Relaxed crystal structures

GeSb3Te6 (P21/m), relaxed in r2SCAN+rVV10:
{"group": "P2_1/m", "cell": {"a": 12.851, "b": 4.112, "c": 13.24, "beta": 110.5}, "sites": [["Ge", "2e", 0.187, 0.25, 0.4662], ["Sb", "2e", 0.3519, 0.25, 0.9396], ["Sb", "2e", 0.5866, 0.25, 0.6403], ["Sb", "2e", 0.9431, 0.25, 0.1901], ["Te", "2e", 0.1305, 0.25, 0.9787], ["Te", "2e", 0.233, 0.25, 0.2806], ["Te", "2e", 0.5617, 0.25, 0.8828], ["Te", "2e", 0.6067, 0.25, 0.4313], ["Te", "2e", 0.7446, 0.25, 0.2392], ["Te", "2e", 0.9716, 0.25, 0.6059]]}

CsCo3Ge4 (R-3m), relaxed in r2SCAN+rVV10:
{"group": "R-3m", "cell": {"a": 4.902, "c": 53.353}, "sites": [["Cs", "6c", 0, 0, 0.1166], ["Co", "18h", 0.5, 0.5, 0.0359], ["Ge", "6c", 0, 0, 0.0363], ["Ge", "6c", 0, 0, 0.3333], ["Ge", "6c", 0, 0, 0.4057], ["Ge", "6c", 0, 0, 0.261]]}

CsNiGe2Te6 (P312), relaxed in r2SCAN+rVV10:
{"group": "P312", "cell": {"a": 6.639, "c": 9.33}, "sites": [["Cs", "1d", "1/3", "2/3", 0.5], ["Ni", "1a", 0, 0, 0], ["Ge", "1c", "1/3", "2/3", 0], ["Ge", "1e", "2/3", "1/3", 0], ["Te", "6l", 0.3086, 0.0047, 0.1706]]}

CsNiGe4As6Te18 (P-3m1), relaxed in r2SCAN+rVV10:
{"group": "P-3m1", "cell": {"a": 11.955, "c": 8.858}, "sites": [["Cs", "1b", 0, 0, 0.5], ["Ni", "1a", 0, 0, 0], ["Ge", "2d", "1/3", "2/3", 0.1451], ["Ge", "2d", "1/3", "2/3", 0.8726], ["As", "6g", 0.3339, 0, 0], ["Te", "6i", 0.1039, 0.8961, 0.1675], ["Te", "6i", 0.4522, 0.5478, 0.2257], ["Te", "6i", 0.7861, 0.2139, 0.214]]}

CsBi6NiGe4Te18 (P-3m1), relaxed in r2SCAN+rVV10:
{"group": "P-3m1", "cell": {"a": 12.616, "c": 9.167}, "sites": [["Cs", "1b", 0, 0, 0.5], ["Ni", "1a", 0, 0, 0], ["Ge", "2d", "1/3", "2/3", 0.1398], ["Ge", "2d", "1/3", "2/3", 0.8728], ["Bi", "6g", 0.3362, 0, 0], ["Te", "6i", 0.0964, 0.9036, 0.1705], ["Te", "6i", 0.4448, 0.5552, 0.2315], ["Te", "6i", 0.7784, 0.2216, 0.2208]]}

CsCr6Ge5Te18 (P-3m1), relaxed in r2SCAN+rVV10:
{"group": "P-3m1", "cell": {"a": 11.741, "c": 8.399}, "sites": [["Cs", "1b", 0, 0, 0.5], ["Ge", "1a", 0, 0, 0], ["Ge", "2d", "1/3", "2/3", 0.1426], ["Ge", "2d", "1/3", "2/3", 0.8577], ["Cr", "6g", 0.3393, 0, 0], ["Te", "6i", 0.1184, 0.8816, 0.1792], ["Te", "6i", 0.456, 0.544, 0.2184], ["Te", "6i", 0.7903, 0.2097, 0.2125]]}

GeSb2Te5 (C2/m), relaxed in r2SCAN+rVV10:
{"group": "C2/m", "cell": {"a": 21.214, "b": 4.058, "c": 16.311, "beta": 122.25}, "sites": [["Ge", "2a", 0, 0, 0], ["Ge", "2c", 0, 0, 0.5], ["Sb", "4i", 0.6688, 0, 0.017], ["Sb", "4i", 0.6592, 0, 0.7185], ["Te", "4i", 0.5057, 0, 0.8816], ["Te", "4i", 0.5003, 0, 0.6247], ["Te", "4i", 0.1571, 0, 0.1407], ["Te", "4i", 0.1618, 0, 0.5929], ["Te", "4i", 0.1573, 0, 0.8675]]}

GeSb2Te5 (Pnma), relaxed in r2SCAN+rVV10:
{"group": "Pnma", "cell": {"a": 19.413, "b": 4.199, "c": 14.601}, "sites": [["Ge", "4c", 0.1831, 0.25, 0.3501], ["Sb", "4c", 0.0984, 0.75, 0.9274], ["Sb", "4c", 0.0459, 0.75, 0.2339], ["Te", "4c", 0.1086, 0.25, 0.7845], ["Te", "4c", 0.0676, 0.25, 0.0891], ["Te", "4c", 0.051, 0.25, 0.3877], ["Te", "4c", 0.2047, 0.75, 0.2386], ["Te", "4c", 0.2559, 0.25, 0.4927]]}

GeAs2Te5 (Pnma), relaxed in r2SCAN+rVV10:
{"group": "Pnma", "cell": {"a": 18.636, "b": 4.04, "c": 15.82}, "sites": [["Ge", "4c", 0.2127, 0.25, 0.2989], ["As", "4c", 0.0799, 0.75, 0.9225], ["As", "4c", 0.0715, 0.75, 0.1925], ["Te", "4c", 0.0754, 0.25, 0.8013], ["Te", "4c", 0.0819, 0.25, 0.0662], ["Te", "4c", 0.0739, 0.25, 0.3237], ["Te", "4c", 0.2376, 0.75, 0.1943], ["Te", "4c", 0.2711, 0.25, 0.4424]]}

GeAs2Te5 (Pnma), relaxed in PBEsol:
{"group": "Pnma", "cell": {"a": 18.465, "b": 4.022, "c": 15.766}, "sites": [["Ge", "4c", 0.2144, 0.25, 0.2996], ["As", "4c", 0.0758, 0.75, 0.9232], ["As", "4c", 0.0741, 0.75, 0.1927], ["Te", "4c", 0.0746, 0.25, 0.8021], ["Te", "4c", 0.0846, 0.25, 0.0653], ["Te", "4c", 0.0734, 0.25, 0.3211], ["Te", "4c", 0.2382, 0.75, 0.1934], ["Te", "4c", 0.2734, 0.25, 0.4442]]}

TlBi6FeGe4Te18 (P-3m1), relaxed in r2SCAN+rVV10:
{"group": "P-3m1", "cell": {"a": 12.688, "c": 7.618}, "sites": [["Tl", "1b", 0, 0, 0.5], ["Fe", "1a", 0, 0, 0], ["Ge", "2d", "1/3", "2/3", 0.1626], ["Ge", "2d", "1/3", "2/3", 0.8422], ["Bi", "6g", 0.339, 0, 0], ["Te", "6i", 0.0998, 0.9002, 0.2074], ["Te", "6i", 0.4443, 0.5557, 0.2764], ["Te", "6i", 0.7783, 0.2217, 0.2673]]}

TlBi6NiGe4Te18 (P-3m1), no spin, relaxed in r2SCAN+rVV10:
{"group": "P-3m1", "cell": {"a": 12.714, "c": 7.581}, "sites": [["Tl", "1b", 0, 0, 0.5], ["Ni", "1a", 0, 0, 0], ["Ge", "2d", "1/3", "2/3", 0.1654], ["Ge", "2d", "1/3", "2/3", 0.8437], ["Bi", "6g", 0.3403, 0, 0], ["Te", "6i", 0.0972, 0.9028, 0.2009], ["Te", "6i", 0.444, 0.556, 0.2798], ["Te", "6i", 0.778, 0.222, 0.2667]]}

GeSbAsTe5 (Pnma), relaxed in r2SCAN+rVV10:
{"group": "Pnma", "cell": {"a": 18.124, "b": 4.132, "c": 14.077}, "sites": [["Ge", "4c", 0.1399, 0.25, 0.377], ["Sb", "4c", 0.1234, 0.75, 0.949], ["As", "4c", 0.013, 0.75, 0.2372], ["Te", "4c", 0.1434, 0.25, 0.8055], ["Te", "4c", 0.044, 0.25, 0.1028], ["Te", "4c", -0.0048, 0.25, 0.3826], ["Te", "4c", 0.1667, 0.75, 0.2589], ["Te", "4c", 0.2152, 0.25, 0.5267]]}
